Relaxed point defects in KBa12Ag5 (Immm)

Each is one defect in a periodic cell, named by the atoms that it adds and removes. Nearby atoms may have rearranged, and its site needn't be the most stable one. Unless it was free, the lattice is the bulk crystal's, which may come from another functional.

One Ba vacancy (Ag15Ba35K3, net moment 4.1 μB), relaxed in r2SCAN:
53
Lattice="0 12.1012 0 0 0 -12.5827 -17.4341 -18.1518 18.874" pbc="T T T"
Ag -0.072 6.057 -11.141
Ba -0.092 2.207 -8.8
Ba -0.014 9.832 -8.758
Ba -2.158 6.09 -8.53
Ba -3.573 -2.04 -6.292
Ag -0.729 0.01 -6.292
Ba -3.492 2.224 -6.292
Ag -0.098 4.471 -6.292
Ag -5.814 0.202 -4.825
Ba -2.158 6.09 -4.053
Ba -0.092 2.207 -3.784
Ba -0.014 9.832 -3.825
Ba -5.944 3.661 -2.519
Ba -5.769 -3.94 -2.272
Ba -7.95 -0.193 -2.252
Ba -3.602 0.021 -2.245
Ag -0.072 6.057 -1.443
Ba -9.396 -8.429 0
Ag -6.796 -6.251 0
Ba -9.562 -4.163 0
Ag -5.624 -1.487 0
Ag -5.816 1.435 0
Ba -2.548 4.104 0
Ba -2.024 8.475 0
Ag -11.765 -6.45 1.475
Ba -3.602 0.021 2.244
Ba -5.769 -3.94 2.271
Ba -7.95 -0.193 2.251
Ba -5.944 3.661 2.518
Ba -11.565 -9.853 3.727
Ba -9.518 -6.021 3.982
Ba -11.825 -2.258 4.024
Ba -13.865 -6.217 4.123
Ag -5.814 0.202 4.824
K -15.602 -14.694 6.291
Ba -14.962 -10.294 6.291
Ag -11.575 -7.658 6.291
K -5.843 -5.961 6.291
Ag -11.639 -4.73 6.291
Ba -8.072 -2.074 6.291
Ag -10.838 0.074 6.291
Ba -8.166 2.208 6.291
Ba -13.865 -6.217 8.458
Ba -9.518 -6.021 8.6
Ba -11.825 -2.258 8.557
Ba -11.565 -9.853 8.854
Ba -15.369 -12.235 10.34
Ag -11.765 -6.45 11.106
Ag -17.361 -10.634 12.582
Ba -14.041 -8.477 12.582
Ba -14.087 -4.246 12.582
K -11.709 -0.314 12.582
Ba -15.369 -12.235 14.825
